Relaxed surfaces of MnNiAl2 (P4/mmm)

Miller indices refer to the conventional cell with roughly a = 2.8 Å, c = 6.4 Å. A slab's termination, or an adsorbate's site, needn't be the most stable one. Unless it was free, the lattice is the bulk crystal's, which may come from another functional.

A (102) slab (10 Al, 5 Mn and 5 Ni atoms, net moment 15.2 μB), relaxed in r2SCAN:
20
Lattice="2.7956 0 0 0 8.5715 0 0 0 22.9273" pbc="T T F"
Al 1.398 2.624 7.006
Mn 0 4.918 7.18
Al 1.398 7.233 7.24
Ni 0 0.661 7.35
Al 1.398 0.859 9.28
Mn 0 3.103 9.335
Al 1.398 5.364 9.42
Ni 0 7.382 9.389
Al 1.398 7.615 11.407
Mn 0 1.277 11.464
Al 1.398 3.511 11.52
Ni 0 5.563 11.464
Ni 0 3.744 13.538
Al 1.398 5.762 13.507
Al 1.398 1.696 13.648
Mn 0 8.024 13.593
Ni 0 1.893 15.577
Al 1.398 3.893 15.687
Mn 0 6.209 15.747
Al 1.398 8.503 15.922

A (110) slab (12 Al, 6 Mn and 6 Ni atoms, net moment 18.9 μB), relaxed in r2SCAN:
24
Lattice="3.9535 0 0 0 6.4969 0 0 0 24.1638" pbc="T T F"
Mn 0 0 7.101
Al 1.977 1.854 7.069
Al 1.977 4.643 7.069
Ni 0 3.248 7.242
Mn 1.977 0 9.09
Al 0 1.765 9.108
Al 0 4.732 9.108
Ni 1.977 3.248 9.169
Mn 0 0 11.095
Al 1.977 1.743 11.094
Ni 0 3.248 11.104
Al 1.977 4.754 11.094
Mn 1.977 0 13.069
Al 0 1.743 13.07
Ni 1.977 3.248 13.06
Al 0 4.754 13.07
Ni 0 3.248 14.995
Mn 0 0 15.074
Al 1.977 1.765 15.056
Al 1.977 4.732 15.056
Ni 1.977 3.248 16.922
Mn 1.977 0 17.063
Al 0 1.854 17.094
Al 0 4.643 17.094

A (103) slab (24 Al, 12 Mn and 12 Ni atoms, net moment 38.1 μB), relaxed in r2SCAN:
48
Lattice="2.7956 0 0 0 21.2176 0 0 0 24.5522" pbc="T T F"
Mn 0 0.104 7.145
Al 1.398 13.051 7.6
Al 1.398 2.326 7.665
Ni 0 14.928 8.013
Ni 0 4.224 8.21
Al 1.398 16.89 8.17
Al 1.398 6.194 8.27
Mn 0 19.021 8.838
Mn 0 8.33 8.944
Al 1.398 10.546 9.211
Al 1.398 0 9.412
Ni 0 12.543 9.544
Ni 0 1.973 9.773
Al 1.398 14.622 9.958
Al 1.398 3.995 10.138
Mn 0 16.81 10.505
Mn 0 6.164 10.679
Al 1.398 18.978 11.086
Al 1.398 8.366 11.209
Ni 0 10.407 11.292
Ni 0 20.993 11.435
Al 1.398 12.418 11.621
Al 1.398 1.795 11.807
Mn 0 14.603 12.196
Mn 0 3.963 12.357
Al 1.398 16.771 12.745
Al 1.398 6.148 12.931
Ni 0 18.791 13.117
Ni 0 8.16 13.26
Al 1.398 10.201 13.343
Al 1.398 20.806 13.466
Mn 0 12.403 13.873
Mn 0 1.757 14.047
Al 1.398 14.571 14.414
Al 1.398 3.944 14.594
Ni 0 16.593 14.779
Ni 0 6.023 15.008
Al 1.398 18.566 15.14
Al 1.398 8.02 15.341
Mn 0 10.236 15.608
Mn 0 20.763 15.715
Al 1.398 12.373 16.282
Ni 0 14.343 16.342
Al 1.398 1.676 16.382
Ni 0 3.639 16.539
Al 1.398 16.24 16.888
Al 1.398 5.515 16.952
Mn 0 18.463 17.407

A (101) slab (16 Al, 8 Mn and 8 Ni atoms, net moment 24.5 μB), relaxed in r2SCAN:
32
Lattice="2.7956 0 0 0 14.1457 0 0 0 24.5517" pbc="T T F"
Mn 0 14.094 7.167
Al 1.398 11.885 7.661
Al 1.398 4.899 7.785
Ni 0 3.013 8.402
Ni 0 10.106 8.552
Al 1.398 8.158 8.998
Al 1.398 1.133 9.099
Mn 0 6.001 9.678
Mn 0 13.045 9.746
Al 1.398 3.793 10.263
Al 1.398 10.885 10.342
Ni 0 1.875 11.014
Ni 0 8.933 11.005
Al 1.398 7.032 11.664
Al 1.398 14.096 11.688
Mn 0 4.854 12.239
Mn 0 11.945 12.312
Al 1.398 2.703 12.864
Al 1.398 9.767 12.887
Ni 0 0.778 13.538
Ni 0 7.866 13.546
Al 1.398 5.914 14.209
Al 1.398 13.005 14.289
Mn 0 3.754 14.806
Mn 0 10.798 14.874
Al 1.398 1.52 15.453
Al 1.398 8.641 15.553
Ni 0 6.693 15.999
Ni 0 13.786 16.149
Al 1.398 11.899 16.766
Al 1.398 4.914 16.891
Mn 0 2.705 17.385
